Relaxed crystal structures

FeVO4 (Cc), relaxed in r2SCAN+U:
{"group": "Cc", "cell": {"a": 5.673, "b": 9.901, "c": 9.384, "beta": 90.06}, "sites": [["Fe", "4a", 0, 0.3334, 0], ["V", "4a", 0.0002, 0.3357, 0.3749], ["O", "4a", 0.0472, 0.3385, 0.1956], ["O", "4a", 0.9331, 0.5058, 0.9332], ["O", "4a", 0.2715, 0.2702, 0.912], ["O", "4a", 0.7486, 0.2197, 0.9589]]}

FeVO4 (C2), relaxed in r2SCAN+U:
{"group": "C2", "cell": {"a": 10.017, "b": 5.775, "c": 5.091, "beta": 111.09}, "sites": [["Fe", "2a", 0, 0.98, 0], ["Fe", "2b", 0, 0.28, 0.5], ["V", "4c", 0.3073, 0.9958, 0.859], ["O", "4c", 0.118, 0.0197, 0.7551], ["O", "4c", 0.3818, 0.7534, 0.7448], ["O", "4c", 0.3709, 0.2402, 0.7711], ["O", "4c", 0.3719, -0.011, 0.2095]]}

V2B2O5 (P21), relaxed in r2SCAN+U:
{"group": "P2_1", "cell": {"a": 6.36, "b": 3.163, "c": 9.333, "beta": 104.38}, "sites": [["V", "2a", 0.1947, 0.742, 0.3431], ["V", "2a", 0.3782, 0.2801, 0.1051], ["B", "2a", 0.6786, 0.702, 0.3605], ["B", "2a", 0.8713, 0.3529, 0.1694], ["O", "2a", 0.6939, 0.2748, 0.0568], ["O", "2a", 0.0814, 0.2496, 0.1762], ["O", "2a", 0.4806, 0.7783, 0.2646], ["O", "2a", 0.8501, 0.5638, 0.2988], ["O", "2a", 0.7231, 0.747, 0.5065]]}

Mg5V3O8 (P2), relaxed in r2SCAN+U:
{"group": "P2", "cell": {"a": 10.411, "b": 2.974, "c": 5.245, "beta": 109.19}, "sites": [["V", "1a", 0, 0.04, 0], ["V", "2e", 0.2494, 0.5711, 0.0018], ["Mg", "1c", 0.5, 0.0667, 0], ["Mg", "1b", 0, 0.5601, 0.5], ["Mg", "2e", 0.252, 0.0614, 0.5041], ["Mg", "1d", 0.5, 0.5664, 0.5], ["O", "2e", 0.1223, 1.0654, 0.7381], ["O", "2e", 0.3774, 0.5658, 0.7496], ["O", "2e", 0.6208, 1.0675, 0.7401], ["O", "2e", 0.8715, 0.5511, 0.7344]]}

Mg5V3O8 (C2), relaxed in r2SCAN+U:
{"group": "C2", "cell": {"a": 10.394, "b": 5.975, "c": 6.043, "beta": 125.06}, "sites": [["V", "2a", 0, 0.519, 0], ["V", "4c", 0.254, 0.2575, 0.0009], ["Mg", "2a", 0, 0.0149, 0], ["Mg", "2b", 0, 0.0129, 0.5], ["Mg", "2b", 0, 0.5119, 0.5], ["Mg", "4c", 0.2489, 0.2615, 0.498], ["O", "4c", 0.2501, 0.0109, 0.2582], ["O", "4c", 0.0013, 0.2606, 0.2545], ["O", "4c", 0.0058, 0.7679, 0.2611], ["O", "4c", 0.254, 0.5091, 0.263]]}

Mg3V2O5 (P2), relaxed in r2SCAN+U:
{"group": "P2", "cell": {"a": 12.416, "b": 2.98, "c": 5.246, "beta": 97.72}, "sites": [["V", "2e", 0.1022, 0.035, 0.2014], ["V", "2e", 0.2998, 0.5621, 0.1013], ["Mg", "2e", 0.0994, 0.5459, 0.6993], ["Mg", "2e", 0.302, 0.0515, 0.6033], ["Mg", "1c", 0.5, 0.0571, 0], ["Mg", "1d", 0.5, 0.5568, 0.5], ["O", "1a", 0, 0.5381, 0], ["O", "1b", 0, 0.0425, 0.5], ["O", "2e", 0.1977, 1.0547, 0.8872], ["O", "2e", 0.2039, 0.5425, 0.415], ["O", "2e", 0.4021, 0.556, 0.7986], ["O", "2e", 0.4034, 1.058, 0.3077]]}
